Relaxed surfaces of HfIr (Cmcm)

Miller indices refer to the conventional cell with roughly a = 3.3 Å, b = 10.0 Å, c = 4.3 Å. A slab's termination, or an adsorbate's site, needn't be the most stable one. Unless it was free, the lattice is the bulk crystal's, which may come from another functional.

A (111) slab (12 Hf and 12 Ir atoms), relaxed in r2SCAN:
24
Lattice="5.3045 0 0 -0.9273 5.382 0 0 0 28.2304" pbc="T T F"
Ir 0.431 5.358 7.61
Hf 1.434 2.697 7.661
Hf 3.935 0.475 8.134
Ir 3.923 3.26 8.271
Ir 0.404 1.865 9.978
Hf 0.485 4.634 10.087
Hf 2.963 2.309 10.613
Ir 3.041 5.12 10.77
Ir -0.507 3.564 12.475
Hf 0.471 0.954 12.601
Hf 2.049 4.016 13.132
Ir 3.021 1.418 13.271
Ir 3.879 5.255 14.959
Hf -0.454 2.657 15.098
Hf 2.052 0.337 15.629
Ir 2.102 3.109 15.756
Ir 3.858 1.553 17.46
Hf 3.937 4.364 17.617
Hf 1.11 2.038 18.143
Ir 1.191 4.808 18.252
Ir 2.977 3.413 19.959
Hf 3.892 0.816 20.096
Ir 1.165 1.315 20.621
Hf 0.161 3.976 20.57

A (112) slab (14 Hf and 14 Ir atoms), relaxed in r2SCAN:
28
Lattice="5.3045 0 0 -1.8547 7.4767 0 0 0 27.2114" pbc="T T F"
Ir -0.425 7.041 7.986
Hf 0.607 4.294 8.413
Hf 2.1 7.176 8.407
Ir 3.173 4.885 8.773
Ir 0.333 1.741 9.223
Hf 2.942 2.409 9.704
Hf -0.477 6.814 10.512
Ir -0.376 4.158 10.853
Ir 3.874 0.256 11.006
Hf 2.142 5.034 11.356
Hf 0.58 2.004 12.078
Ir 3.108 2.648 12.486
Ir -1.479 7.011 13.114
Hf -0.432 4.552 13.625
Hf 1.1 7.457 13.587
Ir 2.147 4.997 14.097
Ir 4.719 1.884 14.726
Hf 1.943 2.528 15.133
Hf -1.474 6.975 15.855
Ir 3.954 4.276 16.205
Ir 2.899 0.374 16.359
Hf 1.145 5.194 16.699
Hf -0.42 2.123 17.508
Ir 2.19 2.791 17.989
Ir 2.799 7.124 18.439
Hf 1.915 0.238 18.799
Hf 3.873 4.832 18.805
Ir 1.093 4.968 19.225
